Relaxed structures from a DFT study of Ru at the coincidence interface of Cu(111) with Si-terminated 3C-SiC(111)

They can include metastable forms and reference structures, such as a clean host or a free molecule. Learned potentials proposed many of the starting structures, and made any amorphous part.

A periodic cell (C36Cu90RuSi36), relaxed in r2SCAN with the first 31 atoms held:
163
Lattice="8.8487 2.1895 0 -6.3205 6.5684 0 0 0 24.6907" pbc="T T T"
Si -6.311 6.565 21.035
Si -2.102 2.193 21.056
Si 0.854 2.906 21.062
Si 3.801 3.646 21.059
Si -4.214 4.379 21.062
Si -1.255 5.106 21.078
Si 1.691 5.828 21.056
Si -3.354 7.295 21.056
Si -0.404 8.031 21.062
C 4.23 1.941 21.624
C 2.111 4.128 21.624
C 5.064 4.869 21.624
C 1.278 1.195 21.674
C 7.186 2.686 21.674
C -0.829 3.401 21.689
C -2.945 5.589 21.689
C 0.008 6.327 21.689
C 2.941 7.057 21.674
Cu 1.317 2.078 23.549
Cu -1.25 2.238 23.498
Cu 6.401 2.279 23.549
Cu -0.014 4.308 23.487
Cu -2.566 4.429 23.487
Cu -3.741 6.535 23.498
Cu 1.226 6.544 23.498
Cu -6.311 6.565 23.499
Cu -1.185 6.579 23.487
Cu 3.686 6.581 23.549
Cu 3.895 2.175 23.578
Cu 2.481 4.3 23.578
Cu 5.029 4.463 23.578
Cu -0.005 1.453 0.899
Cu 2.561 1.458 0.908
Cu 5.101 1.457 0.902
Cu 1.259 3.619 0.902
Cu 3.804 3.648 0.916
Cu -1.276 3.651 0.876
Cu 6.323 3.666 0.908
Cu 0.02 5.814 0.876
Cu 2.53 5.82 0.908
Cu -5.04 5.855 0.899
Cu -2.501 5.856 0.876
Cu 5.053 5.866 0.903
Cu 1.289 8.014 0.899
Cu 1.285 0.734 2.959
Cu -2.518 2.929 2.962
Cu 0.007 2.916 2.959
Cu 2.547 2.913 2.97
Cu 5.081 2.921 2.968
Cu 7.601 2.918 2.958
Cu -3.77 5.121 2.957
Cu -1.245 5.108 2.951
Cu 1.278 5.097 2.962
Cu 3.807 5.112 2.97
Cu -2.495 7.299 2.961
Cu 0.029 7.288 2.957
Cu 2.55 7.297 2.959
Cu -1.251 2.194 5.017
Cu 1.286 2.188 5.017
Cu 3.83 2.191 5.021
Cu 6.348 2.187 5.018
Cu -2.506 4.386 5.031
Cu 0.019 4.373 5.034
Cu 2.55 4.365 5.023
Cu 5.072 4.386 5.024
Cu -6.295 6.569 5.004
Cu -3.757 6.574 5.013
Cu -1.23 6.565 5.031
Cu 1.292 6.556 5.016
Cu 3.818 6.57 5.016
Cu 0.019 1.46 7.053
Cu 2.584 1.472 7.063
Cu 5.105 1.464 7.1
Cu -1.247 3.648 7.104
Cu 1.292 3.629 7.101
Cu 3.823 3.645 7.104
Cu 6.327 3.661 7.069
Cu -5.019 5.844 7.051
Cu -2.49 5.848 7.101
Cu 0.039 5.826 7.102
Cu 2.559 5.806 7.065
Cu 5.074 5.847 7.101
Cu 1.299 8.017 7.052
Cu 1.34 0.767 9.049
Cu 7.57 2.932 9.055
Cu -3.757 5.144 9.149
Cu 2.577 7.243 9.05
Cu -2.53 2.942 9.167
Cu 0.007 2.899 9.153
Cu 2.579 2.918 9.182
Cu 5.085 2.93 9.183
Cu -1.226 5.109 9.176
Cu 1.3 5.061 9.164
Cu 3.823 5.094 9.18
Cu -2.451 7.32 9.164
Cu 0.068 7.282 9.152
Ru -6.279 6.566 11.046
Cu 6.353 2.131 11.226
Cu -1.316 2.159 11.204
Cu 1.257 2.225 11.224
Cu 1.375 6.503 11.197
Cu 3.887 6.59 11.216
Cu -3.733 6.665 11.195
Cu -2.494 4.418 11.266
Cu 0.014 4.354 11.27
Cu -1.191 6.558 11.268
Cu 3.84 2.201 11.364
Cu 2.574 4.368 11.353
Cu 5.086 4.383 11.364
Si -1.257 5.106 13.421
Si -6.314 6.566 13.412
Si 2.936 0.736 13.462
Si 0.847 2.932 13.459
Si 3.801 3.648 13.471
Si -4.193 4.373 13.46
Si 6.753 4.357 13.461
Si 1.708 5.848 13.461
Si -0.426 8.016 13.459
C 1.26 1.225 14.116
C 4.213 1.94 14.114
C 7.167 2.659 14.115
C -0.841 3.405 14.102
C 2.115 4.142 14.116
C 5.072 4.859 14.115
C -2.939 5.599 14.101
C 0.009 6.317 14.102
C 2.97 7.057 14.116
Si 1.267 1.219 16.003
Si 4.216 1.944 16.016
Si 7.169 2.667 16.002
Si -0.837 3.402 16.004
Si 2.118 4.137 16.017
Si 5.066 4.859 16.017
Si -2.942 5.596 16.004
Si 0.01 6.322 16.004
Si 2.964 7.054 16.003
C -0.419 1.7 16.629
C 2.533 2.432 16.637
C 5.486 3.157 16.637
C -2.52 3.893 16.634
C 0.427 4.618 16.634
C 3.382 5.352 16.637
C -4.626 6.084 16.629
C -1.675 6.808 16.634
C 1.275 7.535 16.629
Si -0.415 1.701 18.521
Si 2.537 2.429 18.533
Si 5.486 3.16 18.533
Si -2.522 3.893 18.535
Si 0.428 4.616 18.535
Si 3.379 5.349 18.533
Si -4.625 6.08 18.521
Si -1.674 6.809 18.535
Si 1.273 7.537 18.521
C 3.801 3.646 19.148
C -6.312 6.566 19.142
C -2.094 2.189 19.152
C 0.848 2.909 19.154
C -4.21 4.383 19.154
C -1.256 5.106 19.168
C 1.69 5.838 19.152
C -3.363 7.29 19.152
C -0.405 8.026 19.154

A periodic cell (C36Cu90RuSi36), relaxed in r2SCAN with the first 31 atoms held:
163
Lattice="8.8487 2.1895 0 -6.3205 6.5684 0 0 0 24.6907" pbc="T T T"
Si -6.311 6.565 21.035
Si -2.102 2.193 21.056
Si 0.854 2.906 21.062
Si 3.801 3.646 21.059
Si -4.214 4.379 21.062
Si -1.255 5.106 21.078
Si 1.691 5.828 21.056
Si -3.354 7.295 21.056
Si -0.404 8.031 21.062
C 4.23 1.941 21.624
C 2.111 4.128 21.624
C 5.064 4.869 21.624
C 1.278 1.195 21.674
C 7.186 2.686 21.674
C -0.829 3.401 21.689
C -2.945 5.589 21.689
C 0.008 6.327 21.689
C 2.941 7.057 21.674
Cu 1.317 2.078 23.549
Cu -1.25 2.238 23.498
Cu 6.401 2.279 23.549
Cu -0.014 4.308 23.487
Cu -2.566 4.429 23.487
Cu -3.741 6.535 23.498
Cu 1.226 6.544 23.498
Cu -6.311 6.565 23.499
Cu -1.185 6.579 23.487
Cu 3.686 6.581 23.549
Cu 3.895 2.175 23.578
Cu 2.481 4.3 23.578
Cu 5.029 4.463 23.578
Cu -0.01 1.454 0.899
Cu 2.558 1.459 0.908
Cu 5.099 1.457 0.903
Cu 1.256 3.619 0.903
Cu 3.802 3.648 0.919
Cu -1.278 3.65 0.875
Cu 6.319 3.664 0.908
Cu 0.018 5.815 0.875
Cu 2.529 5.82 0.908
Cu -5.041 5.857 0.898
Cu -2.504 5.855 0.875
Cu 5.049 5.866 0.903
Cu 1.287 8.012 0.899
Cu -1.25 5.109 2.945
Cu 1.276 0.737 2.96
Cu -2.524 2.927 2.96
Cu 0.002 2.916 2.958
Cu 2.543 2.915 2.975
Cu 5.075 2.922 2.974
Cu 7.594 2.915 2.96
Cu -3.776 5.123 2.957
Cu 1.277 5.099 2.96
Cu 3.802 5.112 2.975
Cu -2.504 7.303 2.959
Cu 0.025 7.291 2.957
Cu 2.55 7.299 2.96
Cu -1.258 2.189 5.015
Cu 1.275 2.192 5.025
Cu 3.817 2.191 5.032
Cu 6.34 2.185 5.024
Cu -2.513 4.384 5.018
Cu 0.014 4.375 5.02
Cu 2.544 4.372 5.032
Cu 5.068 4.384 5.031
Cu -6.303 6.569 5.012
Cu -3.77 6.579 5.014
Cu -1.24 6.568 5.018
Cu 1.289 6.56 5.015
Cu 3.814 6.573 5.023
Cu 0.007 1.457 7.062
Cu 2.553 1.474 7.082
Cu 5.085 1.461 7.096
Cu -1.255 3.64 7.08
Cu 1.28 3.64 7.096
Cu 3.812 3.647 7.115
Cu 6.324 3.646 7.083
Cu -5.032 5.848 7.061
Cu 0.033 5.834 7.078
Cu 2.558 5.825 7.082
Cu 5.07 5.844 7.096
Cu -2.512 5.851 7.078
Cu 1.291 8.018 7.062
Cu 1.287 0.739 9.107
Cu 7.596 2.916 9.108
Cu 2.559 7.291 9.107
Cu -2.546 2.909 9.161
Cu 0.015 2.89 9.152
Cu 2.558 2.919 9.187
Cu 5.074 2.926 9.188
Cu -3.791 5.129 9.151
Ru -1.242 5.11 9.184
Cu 1.315 5.079 9.16
Cu 3.811 5.1 9.186
Cu -2.495 7.339 9.159
Cu 0.051 7.307 9.151
Cu -6.299 6.568 11.116
Cu 6.353 2.141 11.221
Cu -1.303 2.165 11.191
Cu 1.24 2.205 11.219
Cu 1.339 6.526 11.188
Cu -3.761 6.635 11.188
Cu 3.853 6.6 11.217
Cu 0.024 4.345 11.294
Cu -2.533 4.397 11.294
Cu -1.214 6.587 11.293
Cu 3.805 2.199 11.364
Cu 2.564 4.383 11.36
Cu 5.078 4.368 11.364
Si 2.946 0.738 13.445
Si 0.84 2.945 13.447
Si -4.174 4.373 13.448
Si 6.748 4.36 13.445
Si 1.711 5.841 13.444
Si -6.311 6.566 13.444
Si -0.431 8.001 13.447
Si 3.802 3.647 13.483
Si -1.255 5.106 13.458
C 1.262 1.229 14.099
C 4.216 1.941 14.121
C 7.165 2.656 14.099
C -0.847 3.403 14.113
C 2.117 4.14 14.121
C 5.072 4.859 14.121
C -2.934 5.605 14.113
C 0.016 6.31 14.112
C 2.977 7.054 14.1
Si 1.269 1.221 15.996
Si 4.219 1.944 16.016
Si 7.168 2.666 15.996
Si -0.839 3.403 16.01
Si 2.118 4.136 16.016
Si 5.067 4.859 16.016
Si -2.938 5.597 16.01
Si 0.012 6.317 16.01
Si 2.967 7.052 15.996
C -0.418 1.697 16.624
C 2.534 2.43 16.636
C 5.489 3.157 16.636
C -2.521 3.894 16.639
C 0.428 4.616 16.639
C 3.382 5.352 16.636
C -4.626 6.085 16.624
C -1.672 6.809 16.639
C 1.278 7.535 16.624
Si -0.414 1.7 18.52
Si 2.537 2.428 18.531
Si 5.488 3.16 18.532
Si -2.522 3.893 18.537
Si 0.429 4.615 18.537
Si 3.379 5.35 18.532
Si -4.625 6.081 18.519
Si -1.672 6.809 18.537
Si 1.274 7.537 18.52
C 3.801 3.646 19.145
C -6.311 6.565 19.141
C -2.093 2.189 19.152
C 0.848 2.908 19.154
C -4.21 4.383 19.154
C -1.255 5.106 19.17
C 1.69 5.838 19.152
C -3.362 7.29 19.152
C -0.404 8.026 19.154

A periodic cell (C36Cu90RuSi36), relaxed in r2SCAN with the first 31 atoms held:
163
Lattice="8.8487 2.1895 0 -6.3205 6.5684 0 0 0 24.6907" pbc="T T T"
Si -6.311 6.565 21.035
Si -2.102 2.193 21.056
Si 0.854 2.906 21.062
Si 3.801 3.646 21.059
Si -4.214 4.379 21.062
Si -1.255 5.106 21.078
Si 1.691 5.828 21.056
Si -3.354 7.295 21.056
Si -0.404 8.031 21.062
C 4.23 1.941 21.624
C 2.111 4.128 21.624
C 5.064 4.869 21.624
C 1.278 1.195 21.674
C 7.186 2.686 21.674
C -0.829 3.401 21.689
C -2.945 5.589 21.689
C 0.008 6.327 21.689
C 2.941 7.057 21.674
Cu 1.317 2.078 23.549
Cu -1.25 2.238 23.498
Cu 6.401 2.279 23.549
Cu -0.014 4.308 23.487
Cu -2.566 4.429 23.487
Cu -3.741 6.535 23.498
Cu 1.226 6.544 23.498
Cu -6.311 6.565 23.499
Cu -1.185 6.579 23.487
Cu 3.686 6.581 23.549
Cu 3.895 2.175 23.578
Cu 2.481 4.3 23.578
Cu 5.029 4.463 23.578
Cu -0.004 1.455 0.899
Cu 2.562 1.464 0.909
Cu 5.103 1.462 0.903
Cu 1.26 3.623 0.901
Cu -1.275 3.655 0.874
Cu 3.805 3.652 0.916
Cu 6.323 3.667 0.908
Cu 0.022 5.818 0.876
Cu 2.533 5.821 0.908
Cu -5.04 5.859 0.897
Cu -2.5 5.86 0.874
Cu 5.056 5.872 0.899
Cu 1.29 8.018 0.899
Cu -1.244 5.12 2.946
Cu 1.286 0.741 2.96
Cu -2.514 2.936 2.957
Cu 0.009 2.924 2.953
Cu 2.551 2.924 2.969
Cu 5.081 2.927 2.973
Cu 7.603 2.925 2.961
Cu -3.77 5.134 2.955
Cu 1.284 5.108 2.959
Cu 3.818 5.122 2.967
Cu -2.493 7.307 2.963
Cu 0.032 7.3 2.959
Cu 2.552 7.303 2.959
Cu 0.029 0.008 5.009
Cu -1.246 2.203 5.012
Cu 1.291 2.2 5.012
Cu 3.826 2.202 5.029
Cu 6.352 2.199 5.025
Cu -2.503 4.399 5.018
Cu 0.025 4.387 5.016
Cu 2.564 4.386 5.015
Cu 5.085 4.394 5.027
Cu -3.757 6.589 5.021
Cu -1.227 6.579 5.031
Cu 1.295 6.568 5.022
Cu 3.822 6.582 5.015
Cu 0.025 1.461 7.047
Cu 2.568 1.482 7.083
Cu 5.1 1.478 7.102
Cu -1.247 3.671 7.076
Cu 1.316 3.664 7.063
Cu 3.838 3.661 7.103
Cu 6.348 3.666 7.083
Cu 0.039 5.839 7.096
Cu 2.571 5.839 7.079
Cu -5.019 5.853 7.059
Cu -2.49 5.867 7.093
Cu 5.085 5.858 7.088
Cu 1.297 8.026 7.063
Cu 1.319 0.736 9.112
Ru 0.039 2.919 9.149
Cu 7.598 2.913 9.11
Cu -3.752 5.143 9.139
Cu 0.053 7.307 9.148
Cu 2.579 7.311 9.108
Cu -2.534 2.949 9.158
Cu 2.598 2.936 9.18
Cu 5.096 2.945 9.189
Cu -1.24 5.147 9.174
Cu 1.318 5.124 9.164
Cu 3.825 5.126 9.175
Cu -2.465 7.337 9.164
Cu 0.031 0.035 11.123
Cu -1.311 2.19 11.197
Cu 6.352 2.158 11.229
Cu 1.361 6.566 11.198
Cu 3.882 6.629 11.202
Cu -3.751 6.656 11.186
Cu 1.284 2.243 11.25
Cu -2.495 4.436 11.269
Cu -0.001 4.411 11.278
Cu 2.567 4.417 11.346
Cu -1.206 6.593 11.283
Cu 3.82 2.222 11.364
Cu 5.078 4.404 11.359
Si 2.937 0.736 13.449
Si -4.182 4.373 13.449
Si 6.748 4.352 13.443
Si -1.251 5.106 13.426
Si 2.529 8.745 13.443
Si 0.847 2.93 13.48
Si 3.794 3.649 13.471
Si 1.698 5.836 13.45
Si -0.427 8 13.46
C 1.255 1.216 14.113
C 4.212 1.94 14.111
C 7.162 2.654 14.111
C -0.845 3.399 14.104
C 2.113 4.138 14.126
C 5.07 4.858 14.111
C -2.936 5.601 14.105
C 0.01 6.311 14.123
C 2.97 7.046 14.102
Si 1.264 1.214 16.006
Si 4.216 1.941 16.014
Si 7.166 2.663 16.002
Si -0.839 3.4 16.006
Si 2.114 4.134 16.022
Si 5.065 4.858 16.011
Si -2.941 5.596 16.003
Si 0.008 6.318 16.011
Si 2.962 7.049 15.998
C -0.422 1.696 16.628
C 2.53 2.427 16.636
C 5.484 3.155 16.634
C -2.523 3.891 16.633
C 0.425 4.614 16.64
C 3.381 5.349 16.636
C -4.627 6.08 16.627
C -1.677 6.808 16.638
C 1.275 7.533 16.629
Si -0.416 1.699 18.522
Si 2.536 2.426 18.533
Si 5.485 3.159 18.531
Si -2.523 3.892 18.534
Si 0.427 4.614 18.538
Si 3.378 5.348 18.532
Si -4.627 6.078 18.521
Si -1.675 6.808 18.536
Si 1.273 7.536 18.521
C 3.799 3.645 19.146
C -6.312 6.564 19.142
C -2.095 2.188 19.151
C 0.847 2.907 19.155
C -4.211 4.381 19.154
C -1.257 5.105 19.169
C 1.689 5.837 19.152
C -3.364 7.288 19.152
C -0.405 8.025 19.154

A slab (C36Cu91RuSi36, net moment 4.3 μB), relaxed in r2SCAN with the first 31 atoms held:
164
Lattice="8.8487 2.1895 0 -6.3205 6.5684 0 0 0 35.41" pbc="T T F"
Si -2.102 2.193 14.074
Si 0.854 2.906 14.081
Si 3.801 3.646 14.077
Si -4.214 4.379 14.081
Si -1.255 5.105 14.096
Si 1.691 5.828 14.074
Si -6.311 6.565 14.053
Si -3.354 7.295 14.074
Si -0.404 8.031 14.081
C 4.23 1.941 14.643
C 2.111 4.127 14.643
C 5.064 4.869 14.643
C 1.278 1.195 14.693
C 7.186 2.686 14.693
C -0.829 3.401 14.708
C -2.944 5.589 14.708
C 0.008 6.327 14.708
C 2.941 7.057 14.693
Cu -1.25 2.238 16.516
Cu -0.014 4.308 16.505
Cu -2.566 4.429 16.505
Cu -3.741 6.535 16.516
Cu 1.226 6.544 16.516
Cu -6.311 6.565 16.517
Cu -1.185 6.579 16.505
Cu 1.317 2.078 16.568
Cu 3.895 2.175 16.596
Cu 6.401 2.278 16.568
Cu 2.481 4.3 16.596
Cu 5.029 4.463 16.596
Cu 3.686 6.581 16.568
Ru -0.835 3.404 5.028
Si 0.006 0.007 6.458
Si 3.804 3.635 6.483
Si -4.193 4.375 6.463
Si 1.685 5.829 6.463
Si -3.353 7.302 6.479
Si -0.423 8.026 6.479
Si -2.077 2.208 6.556
Si 0.823 2.925 6.556
Si -1.248 5.077 6.556
C 1.276 1.216 7.089
C 4.223 1.942 7.118
C 7.168 2.674 7.089
C 2.116 4.13 7.094
C 5.066 4.86 7.094
C -2.937 5.595 7.095
C 0.005 6.322 7.095
C 2.958 7.053 7.067
C -0.834 3.403 7.248
Si 1.274 1.214 9.011
Si 4.223 1.942 9.019
Si 7.171 2.673 9.011
Si 2.115 4.13 9.017
Si 5.066 4.862 9.017
Si -2.939 5.593 9.017
Si 0.008 6.321 9.017
Si 2.959 7.052 8.988
Si -0.835 3.403 9.093
C -0.41 1.691 9.647
C 2.535 2.428 9.635
C 5.489 3.16 9.635
C 3.378 5.353 9.622
C -4.628 6.077 9.618
C -1.675 6.806 9.641
C 1.276 7.538 9.618
C -2.527 3.893 9.657
C 0.435 4.624 9.657
Si -0.411 1.695 11.548
Si 2.538 2.428 11.545
Si 5.488 3.161 11.545
Si 3.378 5.35 11.54
Si -4.626 6.077 11.532
Si 1.273 7.538 11.532
Si -2.526 3.893 11.562
Si 0.433 4.62 11.562
Si -1.673 6.808 11.551
C 3.801 3.647 12.149
C -2.092 2.188 12.162
C 0.85 2.909 12.164
C -4.213 4.382 12.162
C -1.255 5.106 12.18
C 1.693 5.842 12.16
C -6.31 6.561 12.151
C -3.364 7.288 12.156
C -0.405 8.026 12.159
Cu -0.008 1.45 18.612
Cu 2.555 1.457 18.619
Cu 5.098 1.454 18.613
Cu -1.278 3.649 18.587
Cu 1.256 3.617 18.612
Cu 3.802 3.644 18.628
Cu 6.32 3.659 18.62
Cu 0.019 5.812 18.586
Cu 2.53 5.816 18.62
Cu -5.043 5.852 18.612
Cu -2.504 5.853 18.586
Cu 5.051 5.863 18.613
Cu 1.288 8.01 18.612
Cu 1.27 0.724 20.68
Cu -2.525 2.916 20.675
Cu -0.004 2.907 20.672
Cu 2.533 2.909 20.686
Cu 5.068 2.908 20.688
Cu 7.591 2.907 20.681
Cu -3.783 5.111 20.673
Cu -1.257 5.101 20.66
Cu 1.269 5.093 20.674
Cu 3.801 5.103 20.688
Cu -2.513 7.291 20.674
Cu 0.017 7.282 20.673
Cu 2.539 7.289 20.681
Cu -1.264 2.176 22.739
Cu 1.263 2.176 22.741
Cu 3.796 2.176 22.74
Cu 6.327 2.173 22.741
Cu -2.524 4.369 22.735
Cu 0 4.364 22.735
Cu 2.53 4.366 22.74
Cu 5.061 4.367 22.74
Cu -3.786 6.558 22.739
Cu -1.257 6.554 22.735
Cu 1.269 6.552 22.739
Cu 3.798 6.558 22.741
Cu 2.532 8.744 22.744
Cu -0.002 1.448 24.804
Cu 2.527 1.448 24.803
Cu 5.057 1.447 24.805
Cu -1.265 3.637 24.802
Cu 1.263 3.637 24.803
Cu 3.792 3.637 24.803
Cu 6.32 3.635 24.804
Cu -5.055 5.827 24.805
Cu -2.527 5.827 24.803
Cu 0.001 5.825 24.804
Cu 2.529 5.826 24.805
Cu 5.057 5.826 24.803
Cu 1.265 8.014 24.806
Cu 1.259 0.712 26.86
Cu -2.532 2.9 26.861
Cu -0.005 2.901 26.86
Cu 2.525 2.9 26.861
Cu 5.052 2.9 26.861
Cu 7.579 2.899 26.861
Cu -3.794 5.09 26.86
Cu -1.267 5.089 26.861
Cu 1.262 5.089 26.862
Cu 3.79 5.089 26.862
Cu -2.532 7.278 26.861
Cu -0.004 7.277 26.862
Cu 2.527 7.279 26.861
Cu -1.268 2.168 28.902
Cu 1.26 2.17 28.902
Cu 3.788 2.168 28.903
Cu 6.316 2.167 28.903
Cu -2.531 4.357 28.903
Cu -0.003 4.358 28.903
Cu 2.526 4.358 28.904
Cu 5.053 4.357 28.904
Cu -3.797 6.548 28.901
Cu -1.268 6.547 28.903
Cu 1.261 6.548 28.903
Cu 3.79 6.547 28.903
Cu 2.524 8.737 28.902

A slab (C36Cu91RuSi36, net moment 2 μB), relaxed in r2SCAN with the first 31 atoms held:
164
Lattice="8.8487 2.1895 0 -6.3205 6.5684 0 0 0 35.41" pbc="T T F"
Si -2.102 2.193 14.074
Si 0.854 2.906 14.081
Si 3.801 3.646 14.077
Si -4.214 4.379 14.081
Si -1.255 5.105 14.096
Si 1.691 5.828 14.074
Si -6.311 6.565 14.053
Si -3.354 7.295 14.074
Si -0.404 8.031 14.081
C 4.23 1.941 14.643
C 2.111 4.127 14.643
C 5.064 4.869 14.643
C 1.278 1.195 14.693
C 7.186 2.686 14.693
C -0.829 3.401 14.708
C -2.944 5.589 14.708
C 0.008 6.327 14.708
C 2.941 7.057 14.693
Cu -1.25 2.238 16.516
Cu -0.014 4.308 16.505
Cu -2.566 4.429 16.505
Cu -3.741 6.535 16.516
Cu 1.226 6.544 16.516
Cu -6.311 6.565 16.517
Cu -1.185 6.579 16.505
Cu 1.317 2.078 16.568
Cu 3.895 2.175 16.596
Cu 6.401 2.278 16.568
Cu 2.481 4.3 16.596
Cu 5.029 4.463 16.596
Cu 3.686 6.581 16.568
Ru 1.275 7.513 4.642
Si 2.417 8.608 6.347
Si 0.852 2.936 6.405
Si 3.79 3.666 6.409
Si 1.65 6.004 6.387
Si -0.24 7.951 6.351
Si -1.215 5.15 6.516
Si 4.588 6.582 6.516
Si 2.957 0.732 6.741
Si 6.754 4.358 6.84
C 1.227 1.179 6.933
C 4.278 1.935 6.936
C 2.1 4.19 6.981
C -0.829 3.413 7.069
C 5.056 4.868 7.078
C -2.94 5.589 7.071
C 7.17 2.679 7.184
C -0.005 6.312 7.223
C 2.974 7.048 7.217
Si 2.11 4.153 8.937
Si 1.259 1.2 8.97
Si 4.241 1.938 8.977
Si -0.82 3.41 9.036
Si 5.05 4.862 9.04
Si -2.941 5.597 9.039
Si 2.959 7.051 9.049
Si 7.175 2.659 9.059
Si 0.009 6.322 9.054
C 2.535 2.431 9.544
C -0.404 1.7 9.624
C 5.48 3.155 9.629
C -2.519 3.889 9.628
C 0.442 4.613 9.638
C 3.37 5.339 9.635
C -4.625 6.089 9.635
C -1.682 6.816 9.645
C 1.275 7.535 9.672
Si -0.402 1.699 11.542
Si 2.538 2.429 11.515
Si 3.374 5.34 11.546
Si -4.624 6.085 11.543
Si 5.479 3.155 11.55
Si -2.521 3.894 11.555
Si 0.436 4.611 11.551
Si -1.678 6.815 11.557
Si 1.272 7.538 11.558
C -2.092 2.186 12.142
C 3.796 3.641 12.142
C 0.857 2.908 12.151
C -4.211 4.38 12.151
C -1.253 5.106 12.166
C 1.691 5.836 12.159
C -6.31 6.567 12.153
C -3.365 7.297 12.151
C -0.408 8.027 12.165
Cu -0.008 1.45 18.612
Cu 2.556 1.457 18.619
Cu 5.099 1.453 18.612
Cu -1.279 3.649 18.587
Cu 1.256 3.616 18.612
Cu 3.802 3.644 18.627
Cu 6.319 3.66 18.62
Cu 0.019 5.811 18.586
Cu 2.53 5.816 18.619
Cu -5.043 5.852 18.612
Cu -2.504 5.854 18.586
Cu 5.051 5.864 18.613
Cu 1.288 8.01 18.612
Cu 1.27 0.724 20.68
Cu -2.525 2.916 20.676
Cu -0.004 2.907 20.672
Cu 2.533 2.909 20.686
Cu 5.067 2.908 20.687
Cu 7.591 2.907 20.68
Cu -3.783 5.112 20.674
Cu -1.257 5.101 20.66
Cu 1.269 5.092 20.674
Cu 3.801 5.103 20.688
Cu -2.513 7.291 20.674
Cu 0.017 7.282 20.673
Cu 2.54 7.288 20.68
Cu -1.264 2.176 22.739
Cu 1.263 2.176 22.741
Cu 3.796 2.176 22.74
Cu 6.327 2.173 22.741
Cu -2.524 4.369 22.735
Cu -0.001 4.364 22.735
Cu 2.53 4.366 22.74
Cu 5.061 4.367 22.74
Cu -3.786 6.558 22.739
Cu -1.258 6.554 22.735
Cu 1.269 6.552 22.739
Cu 3.798 6.558 22.741
Cu 2.532 8.744 22.744
Cu -0.002 1.448 24.804
Cu 2.527 1.448 24.803
Cu 5.056 1.447 24.805
Cu -1.265 3.637 24.803
Cu 1.263 3.637 24.803
Cu 3.792 3.637 24.803
Cu 6.32 3.635 24.804
Cu -5.055 5.828 24.805
Cu -2.527 5.827 24.803
Cu 0.001 5.825 24.804
Cu 2.529 5.827 24.805
Cu 5.057 5.826 24.803
Cu 1.265 8.014 24.806
Cu 1.259 0.712 26.86
Cu -2.532 2.9 26.861
Cu -0.005 2.901 26.86
Cu 2.525 2.9 26.861
Cu 5.052 2.9 26.862
Cu 7.579 2.899 26.861
Cu -3.794 5.09 26.86
Cu -1.268 5.089 26.861
Cu 1.262 5.089 26.862
Cu 3.789 5.089 26.862
Cu -2.532 7.278 26.861
Cu -0.004 7.277 26.862
Cu 2.527 7.279 26.861
Cu -1.268 2.168 28.902
Cu 1.26 2.17 28.902
Cu 3.788 2.168 28.903
Cu 6.316 2.167 28.903
Cu -2.531 4.358 28.903
Cu -0.003 4.359 28.903
Cu 2.526 4.358 28.904
Cu 5.053 4.357 28.904
Cu -3.797 6.548 28.901
Cu -1.268 6.547 28.903
Cu 1.261 6.548 28.903
Cu 3.79 6.547 28.903
Cu 2.524 8.737 28.902
